Relaxed structures: R-3m KTbS2(10-11) on P42/mnm SnO2(100)

2 cells of KTbS2(10-11) on 4 of SnO2(100), with [01-1-1] along [01-2]; the film is strained by +4.5% and −2.0% in the plane and −0.2% along its normal. The learned potential PET-MAD placed the film on the substrate, for up to three pairs of terminations. DFT then relaxed up to 6 Å on each side of the interface, with the rest of the substrate held and the rest of the film rigid, and the same atoms of each slab alone.

The interface (12 K, 64 O, 24 S, 32 Sn and 12 Tb atoms), relaxed in r2SCAN+rVV10:
144
Lattice="6.4097 4.7519 0 -6.4097 4.7519 0 0 0 53.76" pbc="T T F"
O -0.001 1.725 7.003
O -3.206 6.477 7.003
O -0.001 6.477 7.003
O 3.204 6.477 7.003
Sn -1.603 2.321 8.037
Sn 1.601 2.321 8.037
Sn -1.604 7.073 8.037
Sn 1.601 7.073 8.037
O -3.205 3.425 8.896
O 0 3.425 8.896
O 3.205 3.425 8.896
O 0 8.177 8.896
O -4.809 5.725 9.554
O -1.604 5.725 9.554
O 1.601 5.725 9.554
O 4.806 5.725 9.554
Sn -0.001 0.005 10.439
Sn -3.206 4.757 10.439
Sn -0.001 4.757 10.439
Sn 3.203 4.757 10.439
O -4.809 3.822 11.347
O -1.604 3.822 11.347
O 1.601 3.822 11.347
O 4.806 3.822 11.347
O 0 1.451 11.898
O -3.205 6.203 11.898
O 0 6.203 11.898
O 3.205 6.203 11.898
Sn -1.602 2.376 12.811
Sn 1.602 2.376 12.811
Sn -1.602 7.128 12.811
Sn 1.602 7.128 12.811
O -3.205 3.299 13.734
O 0 3.3 13.734
O 3.205 3.299 13.734
O 0 8.052 13.734
O -4.807 5.676 14.263
O -1.602 5.676 14.263
O 1.602 5.675 14.263
O 4.807 5.676 14.263
Sn 0 0 15.187
Sn -3.205 4.752 15.187
Sn 0 4.752 15.187
Sn 3.205 4.752 15.187
O -4.807 3.828 16.11
O -1.602 3.828 16.11
O 1.602 3.828 16.11
O 4.807 3.828 16.11
O 0 1.452 16.639
O -3.205 6.204 16.639
O 0 6.204 16.639
O 3.205 6.204 16.639
Sn -1.602 2.376 17.563
Sn 1.602 2.376 17.563
Sn -1.602 7.128 17.563
Sn 1.602 7.128 17.563
O -3.205 3.299 18.486
O 0 3.3 18.486
O 3.205 3.299 18.486
O 0 8.052 18.486
O -4.807 5.676 19.015
O -1.602 5.676 19.015
O 1.602 5.675 19.015
O 4.807 5.676 19.015
Sn 0 0 19.939
Sn -3.205 4.752 19.939
Sn 0 4.752 19.939
Sn 3.205 4.752 19.939
O 1.601 3.84 20.842
O -4.817 3.827 20.895
O 4.825 3.811 20.867
O -1.607 3.864 20.859
O -0.049 1.489 21.346
O -3.168 6.215 21.336
O 0.065 6.17 21.448
O 3.151 6.223 21.398
Sn 1.599 2.375 22.224
Sn -1.67 2.444 22.29
Sn -1.558 7.05 22.302
Sn 1.616 7.125 22.425
O 3.262 3.268 23.115
O -0.03 3.265 23.197
O -3.261 3.37 23.314
O -0.006 8.008 23.358
O -4.782 5.609 23.514
O 4.665 5.73 23.652
O -1.497 5.654 23.843
O 1.609 5.697 24.105
Sn -0.092 0.22 24.446
Sn 3.162 4.458 24.717
Sn -3.212 4.964 24.777
Sn -0.001 4.411 24.886
O 1.664 3.204 25.281
O -1.821 3.684 25.65
O 4.858 4.327 25.73
O -5.085 4.89 25.876
K 0.338 7.416 26.535
S -2.555 6.451 26.747
S 0.598 4.689 27.337
Tb 1.335 1.877 27.567
Tb -1.973 4.048 27.932
S -1.203 1.597 28.669
S -4.532 4.032 28.804
K -1.277 8.107 29.432
K 2.135 5.775 29.637
S 2.056 2.686 30.2
S -1.171 5.072 30.372
Tb -0.541 2.527 31.22
Tb -3.783 4.932 31.247
S -3.178 2.379 32.144
S -6.383 4.755 32.144
K 3.276 4.082 32.961
K 0.071 6.458 32.961
S 0.12 3.407 33.778
S -3.085 5.783 33.778
Tb 0.693 0.889 34.684
Tb -2.511 3.265 34.684
S 4.473 5.497 35.589
S 1.269 7.873 35.589
K 1.313 4.824 36.406
K -1.892 7.2 36.406
S 1.361 1.773 37.223
S -1.844 4.149 37.223
Tb -1.27 1.631 38.129
Tb -4.475 4.008 38.129
S 2.51 6.239 39.034
S -0.695 8.615 39.034
K 2.554 3.19 39.851
K -0.65 5.566 39.851
S -0.602 2.515 40.668
S -3.807 4.891 40.668
Tb -3.198 2.376 41.567
Tb -0.012 9.49 41.559
S 3.738 4.532 42.373
S 0.559 6.903 42.364
K 0.606 3.815 43.383
K -2.712 6.226 43.416
S 0.579 0.774 44.112
S -2.546 3.171 44.184
Tb 1.129 7.68 44.823
Tb 4.305 5.231 44.859
S 1.869 5.361 45.883
S -1.305 7.675 45.87
K -0.997 4.789 46.758

The strained slab of R-3m KTbS2(10-11) alone (12 K, 24 S and 12 Tb atoms), relaxed in r2SCAN+rVV10:
48
Lattice="6.4097 4.7519 0 -6.4097 4.7519 0 0 0 34.56" pbc="T T F"
K 0.448 7.262 6.91
S 0.744 4.376 7.795
S -2.423 6.702 7.791
Tb 1.542 2.066 8.83
Tb -1.69 4.375 8.859
S -4.434 4.117 9.492
S -1.146 1.764 9.566
K 2.169 5.817 10.25
K -1.158 8.232 10.302
S 2.115 2.773 11.308
S -1.117 5.154 11.314
Tb -0.554 2.556 12.128
Tb -3.775 4.918 12.125
S -3.167 2.4 13.022
S -6.371 4.776 13.022
K 3.287 4.103 13.839
K 0.083 6.479 13.839
S 0.131 3.429 14.656
S -3.074 5.805 14.656
Tb 0.705 0.911 15.562
Tb -2.5 3.287 15.562
S 4.485 5.518 16.467
S 1.28 7.894 16.467
K 1.324 4.845 17.284
K -1.881 7.221 17.284
S 1.372 1.795 18.1
S -1.833 4.171 18.1
Tb -1.259 1.653 19.006
Tb -4.464 4.029 19.006
S 2.521 6.26 19.911
S -0.683 8.636 19.911
K 2.566 3.211 20.728
K -0.639 5.587 20.728
S -0.591 2.537 21.545
S -3.796 4.913 21.545
Tb 0 0.007 22.437
Tb -3.187 2.397 22.444
S 0.571 6.924 23.242
S 3.75 4.553 23.25
K 0.617 3.836 24.261
K -2.701 6.247 24.294
S 0.59 0.795 24.99
S -2.535 3.193 25.061
Tb 4.316 5.252 25.736
Tb 1.14 7.701 25.7
S -1.294 7.697 26.748
S 1.88 5.382 26.761
K -0.985 4.811 27.635
